Relaxed structures from a DFT study of a Si vacancy near the interface of HfO2/SiO2 on Si0.75Ge0.25(001) strained to Si

They can include metastable forms and reference structures, such as a clean host or a free molecule. Learned potentials proposed many of the starting structures, and made any amorphous part.

A periodic cell (Ge22H4Hf33O130Si99, charge -1, net moment 1 μB), relaxed in r2SCAN:
288
Lattice="10.8885 0 0 0 10.8885 0 1.0626 -0.3853 38.1647" pbc="T T T"
O 2.815 2.752 0.069
O 8.282 8.124 0.114
Si 4.024 3.845 0.235
Si 9.451 9.255 0.211
Si 1.568 1.735 0.334
Si 1.973 7.043 0.303
Si 4.041 9.375 0.303
Si 7.177 6.969 0.404
Si 7.474 1.784 0.497
Si 9.111 3.552 0.499
Si 0.212 8.116 1.51
Ge 2.792 0.041 1.558
Si 8.48 0.03 1.648
Si 5.644 2.75 1.618
Si 3.037 5.486 1.649
Ge 5.558 8.158 1.645
Ge 8.266 5.373 1.739
Ge 10.924 2.733 1.775
Si 4.259 1.358 2.955
Ge 1.523 4.191 3.014
Si 9.771 6.769 2.974
Si 1.482 9.502 2.986
Ge 6.987 9.592 2.989
Si 6.879 4.072 3.144
Si 4.301 6.783 3.127
Si 9.727 1.275 3.192
Si 5.574 0.021 4.391
Ge 2.896 2.714 4.378
Si 8.3 2.695 4.448
Ge 8.366 8.134 4.368
Si 2.872 8.176 4.388
Si 5.611 5.444 4.534
Si 0.159 5.487 4.45
Si 0.215 10.819 4.489
Si 1.548 1.344 5.823
Si 6.926 1.349 5.78
Si 4.217 4.08 5.813
Si 9.688 4.079 5.802
Si 1.52 6.833 5.776
Si 7.002 6.803 5.845
Si 4.243 9.528 5.787
Si 9.699 9.494 5.799
Si 2.92 0.015 7.194
Ge 8.305 -0.025 7.157
Ge 5.556 2.687 7.188
Si 11.053 2.708 7.174
Ge 2.85 5.452 7.182
Si 8.367 5.453 7.207
Ge 11.027 8.126 7.204
Si 5.613 8.17 7.18
Si 9.695 1.339 8.537
Si 4.227 1.334 8.64
Si 1.487 4.076 8.577
Ge 6.953 4.091 8.572
Si 4.261 6.799 8.552
Si 9.686 6.782 8.646
Ge 1.524 9.548 8.586
Si 6.958 9.506 8.586
Si 5.571 5.458 9.948
Si 5.64 -0.017 9.975
Si 10.984 -0.014 9.954
Ge 8.332 2.663 9.962
Si 2.859 2.754 9.954
Si 11.048 5.409 9.998
Ge 2.917 8.143 9.989
Si 8.311 8.171 9.982
Si 1.445 1.383 11.239
Si 9.609 4.111 11.324
Si 6.969 6.764 11.293
Si 4.32 9.515 11.348
Si 6.955 1.323 11.41
Si 4.26 4.078 11.356
Si 1.526 6.777 11.375
Si 9.643 9.546 11.409
Ge 2.901 0.078 12.563
Ge 10.9 2.653 12.662
Si 5.702 2.794 12.722
Ge 8.038 5.212 12.737
Si 2.948 5.476 12.745
Si 11.013 8.126 12.713
Ge 5.661 8.1 12.768
Si 8.282 0.001 12.877
Ge 1.483 4.056 13.939
Si 1.561 9.547 13.918
Si 9.576 6.723 13.956
Si 4.302 1.358 14.052
Si 4.374 6.685 14.237
Si 9.51 1.453 14.292
Ge 6.993 9.466 14.36
Si 2.628 2.487 15.228
Si 10.802 5.232 15.23
Si 3.259 8.657 15.345
Si 0.459 0.203 15.357
Si 5.007 10.384 15.37
O 7.02 4.101 15.481
Si 6.085 5.476 15.592
Si 8.256 7.773 15.602
O 1.552 1.36 15.748
Si 8.389 3.19 15.769
O 9.704 4.177 15.918
O 7.093 6.689 15.975
H 0.669 5.927 16.299
O 3.084 3.281 16.582
H 5.226 -0.095 16.792
O 2.481 8.608 16.835
O 11.198 10.256 16.778
O 5.186 5.277 16.941
O 8.95 8.053 17.089
Si 1.296 9.33 17.691
Si 7.922 2.729 18.08
Si 2.605 3.35 18.117
O 1.089 3.961 18.236
O 10.025 5.888 18.209
O 6.452 3.413 18.34
Si 9.802 7.485 18.347
Si 5.32 4.57 18.368
O 11.241 8.219 18.404
O 2.683 1.858 18.715
O 9.285 3.417 18.732
Si 10.537 4.475 18.826
O 7.672 1.333 18.889
O 3.812 4.174 18.853
O 1.999 10.206 18.868
O 5.932 5.578 19.489
Si 2.078 0.722 19.663
O 9.012 7.751 19.783
O 0.572 1.239 20.022
O 6.706 10.054 20.078
Si 7.573 0.542 20.296
O 10.79 4.739 20.398
O 9.136 0.233 20.666
O 2.939 0.575 21.023
Si 6.408 5.175 20.981
Si 10.418 1.022 21.208
O 7.858 4.535 21.261
Si 9.221 7.992 21.371
Hf 6.039 8.787 21.405
O 7.03 1.266 21.647
O 5.315 4.137 21.622
O 6.404 6.651 21.686
O 3.293 5.757 21.818
O 10.391 8.95 21.751
Hf 9.751 4.464 21.976
O 10.079 2.415 22.05
O 4.194 8.231 22.057
O 9.35 6.584 22.235
O 7.875 8.571 22.194
O 2.85 3.152 22.32
Si 3.908 4.357 22.349
O 1.59 7.699 22.295
O 11.102 0.283 22.487
Si 3.051 7.183 22.522
O 5.46 10.258 22.672
Hf 3.139 1.038 22.922
O 11.315 4.826 23.306
Hf 0.728 9.231 23.269
O 2.622 9.953 23.431
Hf 7.607 6.633 23.481
Hf 6.602 0.881 23.569
O 4.911 1.946 23.682
O 1.605 1.824 23.899
O 3.863 4.586 24.01
O 6.494 5.004 23.98
Hf 10.457 1.54 24.1
O 8.424 1.982 24.098
O 8.884 4.867 24.109
O 3.376 7.196 24.197
O 5.913 7.61 24.218
Hf 4.489 9.194 24.242
Hf 1.862 3.836 24.33
O 11.491 7.83 24.806
Hf 10.451 6.038 24.884
O 8.754 7.456 24.939
O 10.656 10.602 24.877
O 6.248 10.183 24.982
Hf 5.063 5.923 25.139
O 3.73 0.35 25.194
Hf 7.525 3.602 25.156
O 11.008 3.075 25.409
O 6.598 1.686 25.637
O 1.399 5.484 25.627
Hf 4.562 2.198 25.831
O 2.736 3.011 26.052
O 5.61 4.012 26.09
Hf 2.186 7.324 26.154
O 3.741 8.786 26.152
O 6.718 6.278 26.483
O 3.782 6.028 26.66
O 8.624 9.766 26.654
Hf 6.847 -0.229 26.849
O 9.805 5.997 26.76
Hf 8.317 7.588 26.929
Hf 10.544 10.415 26.929
O 1.471 0.775 26.992
O 1.306 9.121 27.011
Hf 3.045 10.481 27.035
O 8.013 3.756 27.051
O 9.935 1.446 27.171
Hf 0.956 2.714 27.302
O 4.712 0.908 27.478
O 6.494 8.851 27.685
Hf 6.526 4.916 28.042
O 1.971 6.913 28.217
O 9.992 7.95 28.164
O 7.272 1.139 28.304
O 10.401 3.909 28.347
Hf 8.889 2.489 28.516
O 2.248 3.799 28.464
O 4.915 3.69 28.621
Hf 3.402 5.473 28.643
O 8.042 6.17 28.701
Hf 9.972 5.851 28.896
O 5.241 6.406 28.993
O 2.796 9.726 29.005
O 10.639 10.334 29.014
Hf 0.854 8.509 29.121
Hf 5.607 1.878 29.34
O 0.931 1.869 29.49
O 7.311 3.459 29.546
Hf 5.767 8.352 29.518
O 5.42 10.511 29.814
O 3.731 1.515 30.026
Hf 2.363 2.975 30.342
O 11.085 6.934 30.255
O 9.284 1.87 30.412
O 2.909 5.117 30.526
O 7.383 8.217 30.494
Hf 10.908 0.488 30.726
Hf 3.613 10.374 30.666
O 9.545 4.66 30.882
O 4.414 8.484 31.031
O 0.93 9.359 31.03
O 5.856 2.499 31.382
Hf 7.935 3.236 31.537
O 1.953 0.855 31.74
O 1.059 3.686 31.8
Si 10.579 4.499 32.105
Si 7.713 8.4 32.066
O 3.508 3.38 32.209
O 7.072 4.919 32.209
O 9.174 7.835 32.323
Hf 11.167 7.869 32.29
O 9.887 0.085 32.416
O 2.395 7.212 32.401
O 7.468 9.945 32.449
Hf 2.518 5.182 32.605
Si 4.836 2.597 32.658
O 7.813 1.697 32.765
O 11.236 5.813 32.766
O 3.208 9.834 32.846
O 6.505 7.582 32.881
O 4.26 1.111 33.017
Si 8.414 0.237 33.064
Si 2.746 0.473 33.134
O 4.723 5.941 33.072
Hf 4.053 7.95 33.105
O 9.754 3.582 33.2
Si 6.373 5.932 33.222
O 5.433 3.312 33.997
O 11.178 8.718 34.08
O 1.913 0.775 34.446
O 2.443 5.182 34.563
O 7.176 5.83 34.637
O 8.261 0.053 34.685
Si 9.969 3.424 34.868
O 3.415 7.592 34.958
O 11.498 2.877 35.197
O 8.775 2.491 35.393
O 9.623 4.902 35.405
O 9.246 7.454 35.379
O 3.476 2.525 35.464
Si 5.103 2.782 35.526
Si 10.743 8.125 35.515
O 6.183 1.547 35.64
Si 1.943 1.949 35.58
Si 8.473 6.048 35.608
Si 2.435 6.431 35.591
Si 7.796 1.223 35.702
O 11.812 6.96 35.848
O 5.429 3.763 36.786
O 10.799 9.184 36.772
O 1.838 1.254 37.035
O 2.828 5.852 37.059
O 7.849 5.968 37.101
O 8.111 0.756 37.203
H 10.663 3.589 37.336
H 5.758 9.565 37.261
O 3.99 7.895 37.976

A periodic cell (Ge22H4Hf33O130Si99, charge -4), relaxed in r2SCAN:
288
Lattice="10.8885 0 0 0 10.8885 0 1.0626 -0.3853 38.1647" pbc="T T T"
O 2.78 2.762 0.138
O 8.237 8.13 0.157
Si 9.413 9.256 0.221
Si 3.992 3.853 0.265
Si 1.931 7.043 0.302
Si 4.001 9.384 0.324
Si 1.532 1.744 0.379
Si 7.129 6.973 0.416
Si 7.436 1.78 0.508
Si 9.072 3.553 0.524
Si 0.172 8.114 1.52
Ge 2.754 0.044 1.586
Si 5.61 2.748 1.638
Si 8.443 0.032 1.664
Si 2.993 5.496 1.665
Ge 5.516 8.163 1.665
Ge 10.88 2.738 1.811
Ge 8.22 5.375 1.755
Si 4.221 1.36 2.978
Ge 1.482 4.201 3.034
Si 9.728 6.774 2.987
Si 1.438 9.499 3
Ge 6.946 9.597 3.005
Si 4.254 6.788 3.143
Si 9.682 1.275 3.213
Si 6.839 4.07 3.162
Si 5.532 0.019 4.412
Ge 2.851 2.718 4.394
Ge 8.321 8.135 4.384
Si 2.826 8.178 4.404
Si 8.257 2.691 4.469
Si 5.564 5.442 4.542
Si 11.003 5.491 4.468
Si 0.171 10.818 4.502
Si 1.498 1.346 5.834
Si 6.885 1.343 5.801
Si 4.177 4.078 5.825
Si 9.643 4.081 5.815
Si 1.48 6.833 5.794
Si 4.199 9.524 5.805
Si 9.654 9.498 5.813
Si 6.952 6.799 5.853
Si 2.873 0.02 7.198
Ge 8.258 -0.035 7.185
Ge 5.516 2.686 7.199
Si 11.003 2.712 7.188
Si 8.306 5.444 7.216
Ge 2.819 5.454 7.197
Ge 10.976 8.123 7.21
Si 5.567 8.159 7.199
Si 4.188 1.33 8.641
Si 9.628 1.361 8.556
Si 1.451 4.079 8.581
Ge 6.9 4.088 8.6
Si 4.235 6.782 8.588
Si 9.618 6.785 8.64
Ge 1.475 9.549 8.581
Si 6.908 9.484 8.614
Si 10.923 -0.011 9.932
Si 2.851 2.776 9.948
Si 5.599 -0.016 9.982
Ge 8.249 2.656 10.013
Si 5.531 5.431 10.014
Si 10.982 5.415 9.967
Ge 2.872 8.144 9.981
Si 8.242 8.128 10.023
Si 1.434 1.375 11.162
Si 9.562 4.14 11.318
Si 1.441 6.794 11.334
Si 4.29 9.495 11.341
Si 4.256 4.021 11.431
Si 6.945 6.694 11.402
Si 9.568 9.561 11.386
Si 6.83 1.337 11.469
Ge 2.867 0.088 12.507
Ge 10.884 2.64 12.548
Si 2.841 5.473 12.671
Si 10.977 8.195 12.676
Ge 5.608 8.085 12.805
Si 8.206 -0.009 12.868
Si 5.747 2.849 12.916
Ge 8.11 5.211 12.911
Si 1.485 9.64 13.846
Ge 1.393 4.061 13.87
Si 4.236 1.351 13.987
Si 9.594 6.858 13.983
Si 9.438 1.559 14.139
Si 4.154 6.741 14.187
Ge 6.927 9.45 14.42
O 5.026 5.589 15.012
Si 2.563 2.499 15.139
Si 10.777 5.296 15.188
Si 11.233 0.303 15.266
Si 8.22 3.474 15.341
Si 3.137 8.715 15.285
Si 4.908 10.405 15.35
O 1.469 1.414 15.721
Si 8.232 7.761 15.701
O 9.595 4.315 15.814
Si 6.34 5.176 15.926
O 7.156 6.593 16.088
H 0.698 5.897 16.274
O 3.072 3.358 16.428
O 7.992 2.422 16.627
O 11.054 10.286 16.641
O 2.336 8.628 16.747
H 5.09 -0.074 16.776
O 8.917 8.087 17.18
Si 1.203 9.446 17.584
Si 2.7 3.533 17.985
Si 7.966 2.681 18.217
O 1.177 4.118 18.179
Si 5.575 4.66 18.18
O 10.108 5.974 18.253
Si 9.822 7.558 18.426
O 11.213 8.386 18.431
O 3.969 4.42 18.514
O 6.539 3.387 18.554
O 9.358 3.467 18.596
O 1.993 10.435 18.585
O 2.797 2.081 18.67
Si 10.596 4.522 18.807
O 7.843 1.307 19.035
O 6.079 5.674 19.379
Si 2.144 0.871 19.494
O 0.648 1.363 19.937
O 9.109 7.8 19.888
O 6.873 9.979 20.088
Si 7.743 0.437 20.388
O 10.807 4.665 20.393
O 9.328 0.144 20.711
O 3.05 0.563 20.784
Si 6.456 5.161 20.889
Si 10.596 1.003 21.186
O 7.885 4.46 21.169
Hf 6.071 8.715 21.376
O 5.297 4.153 21.465
Si 9.254 7.97 21.5
O 4.199 8.114 21.523
O 7.184 1.147 21.723
O 3.21 5.714 21.725
O 6.467 6.581 21.684
Hf 9.743 4.403 21.975
O 10.34 8.961 22.029
O 10.156 2.343 22.059
O 2.861 3.121 22.145
Si 3.894 4.344 22.223
O 9.396 6.508 22.247
O 1.67 7.788 22.201
Si 3.135 7.213 22.334
O 7.884 8.479 22.272
O 11.466 0.295 22.366
Hf 3.084 1.036 22.69
O 5.532 10.095 22.694
O 11.318 4.757 23.268
Hf 0.884 9.235 23.32
O 2.826 9.991 23.435
Hf 7.617 6.588 23.522
Hf 6.627 0.778 23.615
O 4.814 1.722 23.585
O 1.715 1.832 23.907
O 3.889 4.531 23.895
O 6.49 4.93 23.942
O 3.524 7.231 23.981
Hf 10.537 1.55 24.1
O 8.492 1.934 24.14
O 8.895 4.808 24.096
O 5.968 7.565 24.247
Hf 1.912 3.836 24.301
Hf 4.577 9.219 24.4
Hf 10.48 6.006 24.834
O 11.57 7.822 24.81
O 8.85 7.402 24.908
O 10.816 10.623 24.851
O 6.452 10.082 24.981
Hf 5.064 5.865 25.097
Hf 7.511 3.551 25.164
O 4.026 0.139 25.45
O 11.047 3.023 25.403
O 6.538 1.683 25.538
O 1.447 5.46 25.53
Hf 4.524 2.165 25.825
O 2.727 3.046 26.027
O 5.578 3.965 26.079
Hf 2.171 7.26 26.223
O 3.72 8.601 26.162
O 6.805 6.187 26.41
O 3.768 5.946 26.617
O 9.949 5.923 26.736
O 8.793 9.7 26.663
Hf 8.47 7.564 26.93
Hf 10.666 10.398 26.932
Hf 6.828 10.488 26.918
O 1.651 0.736 27.131
O 8.003 3.696 27.058
O 1.395 9.078 27.114
O 10.035 1.41 27.191
Hf 3.29 10.338 27.208
Hf 1.028 2.633 27.311
O 4.564 1.298 27.62
O 6.915 8.593 27.751
Hf 6.576 4.977 28.043
O 1.953 6.822 28.238
O 10.102 7.844 28.207
O 7.252 1.093 28.259
O 10.418 3.83 28.374
Hf 8.883 2.42 28.484
O 2.271 3.761 28.491
O 4.95 3.87 28.733
Hf 3.488 5.44 28.662
O 8.15 6.069 28.716
Hf 10.077 5.782 28.888
O 5.221 6.548 28.897
O 10.683 10.286 29.025
Hf 0.907 8.47 29.176
O 2.902 9.615 29.184
Hf 5.586 1.898 29.327
Hf 5.619 8.578 29.3
O 7.31 3.397 29.543
O 0.92 1.849 29.578
O 5.435 -0.188 29.979
O 3.716 1.588 30.148
O 11.134 6.879 30.321
O 9.244 1.81 30.408
Hf 2.333 2.996 30.374
O 7.232 8.383 30.398
O 2.896 5.14 30.544
Hf 10.88 0.457 30.739
Hf 3.647 10.452 30.805
O 9.539 4.615 30.931
O 4.482 8.579 31.135
O 0.866 9.346 31.084
O 5.837 2.553 31.435
Hf 7.91 3.219 31.511
O 1.906 0.839 31.828
O 1.05 3.723 31.859
Si 7.62 8.46 31.941
Si 10.556 4.502 32.165
O 7.089 4.919 32.231
O 9.097 7.893 32.199
O 3.474 3.415 32.27
Hf 11.078 7.859 32.278
O 2.369 7.237 32.417
O 9.863 0.091 32.461
O 7.415 9.976 32.472
Hf 2.489 5.218 32.601
Si 4.804 2.627 32.682
O 7.806 1.723 32.812
O 11.173 5.827 32.843
O 6.501 7.59 32.843
O 3.188 9.851 32.968
Si 8.382 0.246 33.073
O 4.214 1.146 33.076
O 4.719 5.949 33.08
Hf 4.058 7.966 33.063
Si 2.703 0.483 33.21
Si 6.37 5.957 33.196
O 9.762 3.573 33.274
O 5.399 3.326 34.044
O 11.11 8.718 34.093
O 1.875 0.794 34.527
O 2.421 5.193 34.579
O 7.146 5.859 34.643
O 8.223 0.059 34.709
Si 9.943 3.433 34.918
O 3.423 7.606 34.985
O 11.471 2.904 35.293
O 9.221 7.452 35.427
O 3.448 2.539 35.548
O 8.761 2.492 35.469
O 9.575 4.901 35.477
Si 10.721 8.124 35.522
Si 1.913 1.974 35.637
Si 5.074 2.796 35.555
Si 8.428 6.056 35.62
Si 2.435 6.457 35.58
Si 7.767 1.225 35.719
O 6.155 1.563 35.696
O 11.81 6.987 35.884
O 5.4 3.771 36.831
O 10.757 9.186 36.795
O 1.801 1.268 37.095
O 2.807 5.857 37.066
O 7.787 5.989 37.12
O 8.072 0.739 37.228
H 5.719 9.577 37.286
H 10.648 3.606 37.38
O 3.944 7.91 38.013

A periodic cell (Ge22H4Hf33O130Si99, charge -4), relaxed in r2SCAN:
288
Lattice="10.8885 0 0 0 10.8885 0 1.0626 -0.3853 38.1647" pbc="T T T"
O 2.845 2.748 0.105
Si 4.05 3.847 0.242
O 8.308 8.12 0.151
Si 9.479 9.25 0.221
Si 1.599 1.727 0.349
Si 2.002 7.037 0.297
Si 4.075 9.372 0.313
Si 7.203 6.962 0.423
Si 7.498 1.777 0.502
Si 9.141 3.547 0.51
Si 0.246 8.113 1.513
Ge 2.828 0.038 1.57
Si 5.676 2.753 1.626
Si 8.511 0.03 1.656
Si 3.064 5.488 1.656
Ge 5.589 8.157 1.661
Ge 0.067 2.729 1.787
Ge 8.302 5.368 1.753
Si 4.294 1.358 2.966
Ge 1.555 4.191 3.023
Si 9.808 6.771 2.983
Si 1.516 9.497 2.993
Ge 7.02 9.594 3
Si 4.33 6.781 3.136
Si 9.759 1.272 3.2
Si 6.914 4.068 3.155
Si 5.609 0.021 4.404
Ge 2.93 2.715 4.387
Ge 8.402 8.136 4.377
Si 2.906 8.176 4.397
Si 8.337 2.691 4.458
Si 5.648 5.444 4.538
Si 0.196 5.488 4.46
Si 0.251 10.819 4.493
Si 1.579 1.345 5.83
Si 6.966 1.346 5.791
Si 4.26 4.079 5.817
Si 9.723 4.08 5.808
Si 1.563 6.83 5.788
Si 4.28 9.524 5.798
Si 9.736 9.499 5.806
Si 7.037 6.802 5.851
Si 2.957 0.02 7.195
Ge 8.344 -0.026 7.175
Si 0.2 2.716 7.184
Ge 5.601 2.691 7.193
Si 8.397 5.448 7.212
Ge 2.906 5.455 7.192
Ge 11.063 8.127 7.203
Si 5.653 8.166 7.194
Si 4.273 1.336 8.636
Si 9.714 1.366 8.553
Si 1.545 4.077 8.578
Ge 6.986 4.096 8.594
Si 4.321 6.787 8.584
Si 9.72 6.782 8.637
Ge 1.562 9.549 8.581
Si 6.995 9.499 8.605
Si 11.018 0 9.931
Si 5.688 0.001 9.979
Ge 8.341 2.672 10.007
Si 2.939 2.774 9.957
Si 5.612 5.434 10.012
Si 11.099 5.422 9.972
Ge 2.965 8.15 9.985
Si 8.339 8.142 9.998
Si 1.52 1.378 11.186
Si 9.674 4.142 11.307
Si 4.373 9.518 11.339
Si 4.343 4.022 11.443
Si 7.03 6.726 11.366
Si 1.573 6.781 11.358
Si 9.667 9.562 11.371
Si 6.919 1.362 11.464
Ge 2.95 0.09 12.547
Ge 10.976 2.647 12.58
Si 2.983 5.477 12.738
Si 11.083 8.191 12.657
Si 8.304 0.01 12.834
Ge 5.696 8.102 12.782
Si 5.827 2.856 12.938
Ge 8.209 5.245 12.852
Ge 1.478 4.076 13.913
Si 9.682 6.872 13.948
Si 1.587 9.598 13.876
Si 4.305 1.371 14.037
Si 9.517 1.539 14.156
Si 4.391 6.694 14.239
Ge 7.006 9.504 14.363
Si 2.615 2.503 15.207
Si 8.155 3.549 15.228
Si 10.792 5.285 15.189
Si 0.426 0.254 15.299
Si 3.257 8.678 15.32
Si 5.001 10.409 15.365
Si 6.251 5.36 15.502
Si 8.282 7.817 15.601
O 1.529 1.385 15.728
O 9.557 4.323 15.75
O 7.157 6.678 15.897
H 0.679 5.861 16.31
O 7.767 2.595 16.549
O 3.04 3.32 16.553
O 11.154 10.254 16.685
H 5.227 -0.092 16.79
O 2.441 8.617 16.782
O 5.381 5.14 16.891
O 8.924 8.095 17.103
Si 1.262 9.365 17.633
Si 2.551 3.416 18.087
Si 7.776 2.72 18.156
O 1.014 3.981 18.186
O 10.005 5.922 18.177
Si 5.303 4.608 18.396
Si 9.784 7.515 18.359
O 11.221 8.264 18.373
O 6.362 3.397 18.589
O 9.184 3.45 18.583
O 2.659 1.942 18.716
O 3.743 4.298 18.774
Si 10.448 4.477 18.777
O 1.983 10.287 18.75
O 7.662 1.292 18.893
O 5.865 5.667 19.494
Si 2.057 0.762 19.622
O 9.021 7.76 19.794
O 11.425 1.233 19.981
O 6.677 10.014 20.039
Si 7.569 0.47 20.282
O 10.667 4.677 20.355
O 9.139 0.157 20.618
O 2.921 0.575 20.961
Si 6.329 5.215 20.991
Si 10.398 0.978 21.18
O 7.78 4.545 21.21
Si 9.184 7.979 21.402
O 4.091 8.158 21.353
Hf 5.929 8.819 21.407
O 7.041 1.213 21.615
O 5.254 4.135 21.587
O 3.206 5.723 21.72
O 6.314 6.65 21.762
O 10.361 8.912 21.811
O 10.015 2.37 21.996
Hf 9.649 4.424 21.962
O 9.31 6.548 22.229
O 1.631 7.732 22.243
O 7.828 8.534 22.185
O 2.793 3.145 22.279
Si 3.836 4.363 22.302
Si 3.134 7.245 22.289
O 11.099 0.258 22.452
O 5.328 10.241 22.692
Hf 3.151 0.97 22.883
O 11.229 4.768 23.254
Hf 0.787 9.202 23.264
O 2.658 9.96 23.429
Hf 6.597 0.911 23.548
Hf 7.568 6.677 23.51
O 4.867 1.949 23.625
O 1.6 1.782 23.867
O 3.64 7.26 23.886
O 3.804 4.591 23.97
O 6.42 5.047 23.978
Hf 10.439 1.521 24.064
O 8.396 2.026 24.079
O 8.812 4.862 24.096
Hf 1.818 3.806 24.252
O 6.001 7.695 24.369
Hf 4.638 9.31 24.533
Hf 10.404 6.013 24.828
O 11.467 7.809 24.777
O 8.783 7.443 24.937
O 6.545 10.232 24.861
O 10.668 10.621 24.887
Hf 7.442 3.621 25.149
Hf 4.978 5.976 25.087
O 3.78 0.357 25.22
O 10.981 3.034 25.373
O 1.366 5.451 25.525
O 6.513 1.747 25.588
Hf 4.487 2.248 25.781
O 2.664 3.057 26.016
O 3.381 8.677 26.013
O 5.533 4.058 26.102
Hf 1.984 7.261 26.258
O 6.713 6.272 26.472
O 3.694 6.073 26.647
O 8.619 9.736 26.677
Hf 6.615 -0.268 26.831
O 9.887 6.009 26.752
Hf 8.326 7.622 26.93
Hf 10.484 10.414 26.921
O 7.973 3.741 27.039
Hf 3.134 10.395 27.046
O 1.545 0.764 27.06
O 1.171 9.076 27.111
O 9.965 1.456 27.188
Hf 0.951 2.671 27.259
O 4.683 1.119 27.501
O 6.667 8.734 27.752
Hf 6.509 4.953 28.011
O 7.242 1.128 28.286
O 1.816 6.804 28.278
O 9.931 7.905 28.255
O 10.38 3.878 28.357
Hf 8.842 2.464 28.483
O 2.239 3.75 28.477
Hf 3.388 5.439 28.632
O 4.881 3.785 28.679
O 8.053 6.099 28.711
Hf 9.986 5.829 28.881
O 5.194 6.442 28.974
O 2.775 9.647 29.034
O 10.574 10.328 29.056
Hf 11.67 8.513 29.156
Hf 5.578 1.908 29.259
O 7.273 3.443 29.537
Hf 5.789 8.351 29.492
O 0.91 1.853 29.56
O 5.39 10.474 29.733
O 3.739 1.495 30.073
Hf 2.357 2.947 30.346
O 11.028 6.929 30.334
O 9.231 1.853 30.414
O 2.885 5.117 30.534
O 7.362 8.168 30.555
Hf 3.608 10.348 30.649
Hf 10.865 0.487 30.733
O 9.527 4.62 30.932
O 4.447 8.493 31.08
O 0.892 9.362 31.074
O 5.842 2.507 31.393
Hf 7.9 3.221 31.499
O 1.952 0.84 31.772
O 1.061 3.682 31.822
Si 10.572 4.475 32.138
Si 7.69 8.406 32.107
O 3.499 3.38 32.237
O 7.085 4.923 32.237
Hf 11.142 7.848 32.287
O 2.385 7.208 32.415
O 9.151 7.865 32.413
O 9.867 0.105 32.463
O 7.437 9.962 32.465
Hf 2.499 5.176 32.588
Si 4.834 2.6 32.663
O 7.793 1.72 32.807
O 11.22 5.793 32.809
O 3.225 9.831 32.881
O 6.499 7.591 32.956
Si 8.388 0.254 33.074
Si 2.757 0.467 33.146
O 4.264 1.127 33.081
O 4.73 5.933 33.093
Hf 4.058 7.945 33.087
Si 6.377 5.929 33.244
O 9.79 3.553 33.261
O 5.431 3.318 34.016
O 11.201 8.697 34.109
O 1.933 0.769 34.474
O 2.445 5.175 34.57
O 8.236 0.049 34.704
O 7.187 5.814 34.669
Si 9.987 3.41 34.903
O 3.425 7.593 34.978
O 11.512 2.863 35.266
O 9.265 7.437 35.427
O 3.485 2.531 35.518
O 8.8 2.477 35.455
Si 5.109 2.792 35.534
O 9.633 4.882 35.463
Si 10.768 8.106 35.529
Si 1.961 1.936 35.601
Si 8.484 6.033 35.628
Si 2.454 6.426 35.586
Si 7.799 1.22 35.72
O 6.189 1.561 35.685
O 11.833 6.949 35.904
O 5.441 3.775 36.802
O 10.814 9.177 36.79
O 1.868 1.23 37.062
O 2.864 5.844 37.062
O 7.858 5.965 37.13
O 8.111 0.736 37.225
H 5.794 9.561 37.273
H 10.71 3.6 37.362
O 4.023 7.893 37.993
